Relaxed structures: In0.5Al0.5As0.875P0.125/In0.5Ga0.5As on In0.9375Ga0.0625P(001)

Each layer is strained to the substrate's lattice, and an alloy is one quasirandom cell.

Bulk In0.5Ga0.5As, strained in its (001) plane (16 As, 8 Ga and 8 In atoms), relaxed in r2SCAN+rVV10:
32
Lattice="8.283 0 0 0 8.283 0 0 0 11.7548" pbc="T T T"
Ga 4.173 4.172 0.681
Ga 8.245 4.179 0.667
Ga 4.181 8.245 0.694
In 8.249 8.25 0.684
As 2.066 4.144 1.976
As 2.179 0.004 2.089
As 6.209 4.243 2.092
As 6.106 8.178 2.206
In 2.113 2.113 3.621
In 6.175 2.106 3.628
In 2.106 6.176 3.615
Ga 6.171 6.171 3.616
As 8.174 6.211 5.02
As 0.005 2.066 5.143
As 4.247 6.106 5.143
As 4.143 2.18 5.265
Ga 4.181 4.182 6.669
In 8.248 4.179 6.658
In 4.178 8.247 6.67
In 8.241 8.24 6.665
As 2.175 4.248 8.08
As 6.111 4.145 8.193
As 2.067 8.174 8.197
As 6.21 0.004 8.309
In 2.104 2.105 9.602
Ga 6.174 2.109 9.617
Ga 2.109 6.173 9.593
Ga 6.181 6.181 9.605
As 0.003 6.109 10.913
As 8.177 2.176 11.02
As 4.146 6.209 11.021
As 4.245 2.068 11.128

A superlattice of the two layers (12 Al, 45 As, 12 Ga, 24 In and 3 P atoms), relaxed in r2SCAN:
96
Lattice="8.283 0 0 0 8.283 0 0 0 35.1211" pbc="T T T"
Al 4.145 8.246 0.648
Al 4.191 4.169 0.699
Al 8.229 4.175 0.676
In 0.008 8.244 0.673
P 6.212 4.151 1.981
As 2.068 4.26 2.009
As 2.195 8.171 2.134
As 6.098 8.282 2.093
In 2.106 2.113 3.546
In 6.173 2.149 3.563
In 6.17 6.142 3.578
Al 2.109 6.172 3.56
As 0.111 6.204 4.964
As 0.002 2.074 5.075
As 4.022 6.093 5.103
As 4.133 2.183 5.195
In 0.044 4.175 6.605
Al 4.103 4.162 6.619
In 0.041 8.244 6.594
In 4.103 8.258 6.612
As 6.113 4.248 8.021
As 2.177 4.135 8.145
As 6.222 8.187 8.134
As 2.062 0.014 8.261
Al 2.099 6.178 9.532
Al 6.184 6.183 9.517
Al 2.056 2.116 9.579
In 6.217 2.11 9.553
As 8.281 6.084 10.828
P 0.103 2.193 10.935
As 4.145 6.207 10.938
As 4.034 2.073 11.044
In 0.051 0.006 12.275
Al 8.28 4.125 12.325
Al 4.109 8.253 12.347
Al 4.16 4.166 12.352
P 6.217 4.133 13.574
As 6.138 0.01 13.692
As 2.082 4.239 13.715
As 2.162 8.184 13.84
In 6.179 2.15 15.18
In 6.195 6.136 15.161
Al 2.094 6.169 15.241
In 2.106 2.11 15.269
As 0.079 6.12 16.638
As 4.07 6.187 16.72
As 8.249 2.17 16.758
As 4.178 2.082 16.859
Ga 8.279 4.184 18.141
Ga 4.154 8.236 18.146
Ga 4.143 4.177 18.164
In 8.263 8.248 18.174
As 2.066 4.15 19.493
As 6.213 4.244 19.539
As 2.184 8.282 19.587
As 6.092 8.174 19.654
In 2.116 2.11 21.114
In 6.174 2.105 21.081
In 2.104 6.181 21.122
Ga 6.168 6.168 21.077
As 8.161 6.211 22.501
As 8.278 2.062 22.616
As 4.257 6.106 22.625
As 4.156 2.181 22.742
In 8.244 4.175 24.136
In 8.233 8.24 24.144
In 4.183 8.25 24.149
Ga 4.189 4.182 24.152
As 2.176 4.246 25.556
As 6.112 4.145 25.68
As 2.066 8.174 25.67
As 6.21 0.007 25.793
In 2.104 2.103 27.08
Ga 6.173 2.108 27.106
Ga 2.111 6.173 27.071
Ga 6.182 6.185 27.089
As 0.003 6.107 28.394
As 8.178 2.182 28.502
As 4.146 6.215 28.504
As 4.242 2.061 28.613
Ga 4.174 4.173 29.907
Ga 8.237 4.182 29.913
In 8.252 8.252 29.908
Ga 4.18 8.245 29.951
As 2.075 4.145 31.201
As 2.162 0.003 31.333
As 6.192 4.241 31.34
As 6.129 8.177 31.448
In 2.108 2.123 32.849
In 2.1 6.166 32.847
In 6.175 2.099 32.877
Ga 6.171 6.174 32.867
As 8.183 6.106 34.279
As 0.012 2.173 34.398
As 4.232 6.185 34.389
As 4.128 2.086 34.507
